Relaxed structures from a DFT study of Ir on Si's site in Si (Fd-3m)

They can include metastable forms and reference structures, such as a clean host or a free molecule. Learned potentials proposed many of the starting structures, and made any amorphous part.

A periodic cell (IrSi255, net moment 1 μB), relaxed in r2SCAN:
256
Lattice="-10.8885 10.8885 10.8885 10.8885 -10.8885 10.8885 10.8885 10.8885 -10.8885" pbc="T T T"
Si 9.525 6.806 -6.808
Si 12.241 9.523 -6.801
Si 8.166 8.176 -5.453
Si 16.333 5.44 -5.442
Si 13.609 8.165 -5.442
Si 10.885 10.89 -5.443
Si 4.085 4.082 -4.08
Si 6.803 6.819 -4.097
Si 12.248 6.805 -4.082
Si 9.524 9.53 -4.083
Si 6.803 12.25 -4.083
Si 4.08 14.972 -4.083
Si 5.451 2.725 -2.717
Si 16.332 2.719 -2.72
Si 2.723 5.443 -2.721
Si 13.615 5.446 -2.724
Si 8.174 5.467 -2.744
Si 5.442 8.167 -2.724
Si 10.89 8.172 -2.724
Si 8.164 10.889 -2.721
Si 5.442 13.611 -2.723
Si 2.723 16.335 -2.721
Si 14.97 1.359 -1.361
Si 1.362 4.082 -1.36
Si 6.812 4.111 -1.389
Si 12.254 4.086 -1.364
Si 17.692 4.08 -1.358
Si 4.085 6.802 -1.359
Si 9.53 6.812 -1.365
Si 1.36 9.526 -1.361
Si 6.803 9.527 -1.361
Si 4.078 12.249 -1.365
Si 9.525 12.249 -1.359
Si 1.361 14.972 -1.361
Si 4.114 1.367 -1.328
Si 8.206 2.775 -0.053
Si 0.001 0.001 0.001
Si 10.879 0.008 -0.001
Si 2.723 2.721 0.002
Si 13.61 2.722 0
Si 0.001 5.443 0
Si 5.451 5.439 -0.002
Si 10.905 5.462 -0.007
Si 2.723 8.164 -0.001
Si 8.166 8.167 0
Si 0 10.887 0
Si 5.441 10.888 -0.002
Si 2.721 13.61 0
Si 2.718 19.051 0.003
Si 5.478 0.031 0.103
Ir 6.873 1.421 1.302
Si 4.077 -1.369 1.378
Si 14.968 -1.361 1.361
Si 20.415 -1.36 1.36
Si 9.492 -1.332 1.357
Si 1.362 1.359 1.364
Si 12.245 1.363 1.36
Si 17.692 1.362 1.36
Si 4.114 4.05 1.355
Si -1.361 4.083 1.362
Si 9.546 4.104 1.352
Si 14.97 4.083 1.363
Si 1.373 6.793 1.36
Si 6.806 6.804 1.359
Si 12.259 6.816 1.363
Si -1.357 9.522 1.362
Si 4.083 9.526 1.361
Si 9.527 9.527 1.363
Si 1.361 12.248 1.361
Si 6.806 12.248 1.36
Si -1.363 14.97 1.362
Si 4.083 14.97 1.36
Si 1.357 17.69 1.363
Si 10.868 -2.704 2.721
Si 16.33 -2.721 2.721
Si 2.713 -0.007 2.73
Si 8.059 0.022 2.701
Si 13.607 0.002 2.72
Si 19.054 0.003 2.719
Si 5.477 2.619 2.692
Si 0 2.722 2.721
Si 10.879 2.723 2.714
Si 16.331 2.724 2.725
Si -2.722 5.444 2.724
Si 2.741 5.424 2.72
Si 8.167 5.439 2.715
Si 13.609 5.445 2.724
Si 0.007 8.158 2.722
Si 5.446 8.164 2.721
Si 10.889 8.166 2.724
Si -2.721 10.885 2.723
Si 2.722 10.887 2.722
Si 8.168 10.888 2.725
Si -0.002 13.608 2.722
Si 5.446 13.61 2.72
Si 2.72 16.329 2.721
Si -0.004 19.053 2.721
Si 9.523 -4.081 4.083
Si 14.967 -4.081 4.083
Si 6.789 -1.376 4.099
Si 12.242 -1.357 4.08
Si 17.691 -1.355 4.078
Si 4.076 1.345 4.092
Si -1.362 1.363 4.083
Si 9.492 1.366 4.055
Si 14.968 1.362 4.083
Si -4.084 4.087 4.088
Si 1.365 4.079 4.082
Si 6.812 4.051 4.055
Si 12.243 4.081 4.08
Si -1.36 6.804 4.085
Si 4.087 6.799 4.08
Si 9.525 6.802 4.081
Si -4.083 9.527 4.085
Si 1.362 9.524 4.083
Si 6.805 9.526 4.084
Si -1.361 12.248 4.084
Si 4.087 12.248 4.079
Si -4.085 14.972 4.084
Si 1.36 14.969 4.081
Si 4.078 17.685 4.088
Si 10.887 -5.442 5.444
Si 16.33 -5.443 5.444
Si 13.605 -2.72 5.443
Si 10.868 0.001 5.426
Si 16.33 0.001 5.444
Si -2.723 2.723 5.445
Si 2.718 2.72 5.449
Si 8.164 2.721 5.446
Si 13.606 2.724 5.442
Si 0.003 5.443 5.443
Si 5.445 5.425 5.426
Si 10.886 5.443 5.444
Si -2.721 8.168 5.447
Si 2.723 8.161 5.443
Si 8.167 8.164 5.443
Si -5.443 10.89 5.446
Si 0 10.887 5.444
Si 5.444 10.887 5.444
Si -2.722 13.611 5.443
Si 2.728 13.61 5.437
Si 0.001 16.335 5.439
Si 8.164 -2.731 5.454
Si 5.437 -0.008 5.456
Si -5.445 5.451 5.453
Si 9.528 -6.805 6.806
Si 6.803 -4.09 6.813
Si 12.249 -4.083 6.806
Si 4.078 -1.366 6.815
Si 9.523 -1.361 6.803
Si 14.968 -1.36 6.804
Si 1.357 1.359 6.809
Si 6.803 1.359 6.806
Si 12.236 1.362 6.794
Si -1.361 4.083 6.805
Si 4.084 4.079 6.802
Si 9.526 4.082 6.806
Si -4.082 6.817 6.818
Si 1.36 6.805 6.806
Si 6.806 6.793 6.794
Si 12.249 6.805 6.806
Si -6.802 9.531 6.812
Si -1.363 9.53 6.809
Si 4.082 9.524 6.804
Si 9.528 9.526 6.807
Si 1.371 12.248 6.794
Si 6.805 12.248 6.806
Si -4.082 12.251 6.807
Si -1.358 14.976 6.799
Si 4.085 14.969 6.806
Si 0.017 13.618 8.148
Si 10.89 -8.166 8.168
Si 8.167 -5.449 8.171
Si 5.445 -2.724 8.171
Si 10.887 -2.721 8.165
Si 2.72 0.001 8.171
Si 8.165 0.001 8.167
Si 13.601 0 8.159
Si -0.003 2.723 8.169
Si 5.445 2.722 8.167
Si 10.887 2.723 8.166
Si -2.722 5.445 8.167
Si 2.723 5.443 8.164
Si 8.166 5.444 8.166
Si -5.443 8.185 8.186
Si -0.002 8.167 8.168
Si 5.443 8.158 8.159
Si 10.891 8.168 8.168
Si -8.147 10.891 8.187
Si -2.721 10.896 8.172
Si 2.72 10.887 8.166
Si 8.166 10.887 8.166
Si 9.527 -9.528 9.527
Si 4.085 -4.084 9.531
Si 9.528 -4.083 9.528
Si 1.36 -1.359 9.53
Si 6.806 -1.361 9.529
Si 4.083 1.363 9.529
Si 9.527 1.361 9.528
Si -4.084 4.083 9.527
Si 1.361 4.084 9.527
Si 6.804 4.084 9.528
Si -6.804 6.809 9.532
Si -1.363 6.805 9.528
Si 4.08 6.805 9.527
Si 9.528 6.806 9.527
Si -9.523 9.529 9.532
Si 1.355 9.531 9.53
Si 6.804 9.523 9.523
Si -1.342 12.258 9.506
Si -4.077 9.556 9.56
Si 8.167 -8.167 10.89
Si 5.444 -5.446 10.891
Si 2.728 -2.715 10.889
Si 8.167 -2.723 10.89
Si -0.002 0.001 10.891
Si 5.446 0.002 10.889
Si -2.723 2.723 10.889
Si 2.721 2.723 10.89
Si 8.165 2.722 10.888
Si -5.444 5.444 10.889
Si -0.001 5.445 10.888
Si 5.442 5.445 10.889
Si 10.886 5.442 10.888
Si -2.724 8.165 10.89
Si 2.718 8.168 10.887
Si 8.165 8.166 10.888
Si 5.443 10.886 10.887
Si 1.348 6.817 12.249
Si 6.803 6.806 12.249
Si 6.805 -4.084 12.251
Si 4.087 -1.357 12.252
Si 1.36 1.361 12.251
Si 6.806 1.362 12.251
Si -1.361 4.083 12.25
Si 4.078 4.088 12.25
Si -4.086 6.805 12.252
Si 5.444 -2.722 13.612
Si 2.722 0.001 13.612
Si 0 2.722 13.612
Si 5.441 2.724 13.612
Si -2.723 5.444 13.61
Si 8.164 5.444 13.61
Si 2.713 5.452 13.611
Si -5.452 8.155 13.619
Si 4.082 -4.082 14.975
Si 1.362 -1.361 14.975
Si -1.357 1.361 14.977
Si 4.083 1.361 14.974
Si -4.082 4.082 14.972
Si 1.36 4.084 14.973
Si 2.723 -2.72 16.338
Si 0.007 0 16.342
Si -2.722 2.721 16.334
Si 2.723 2.724 16.335
Si 1.373 1.362 17.707
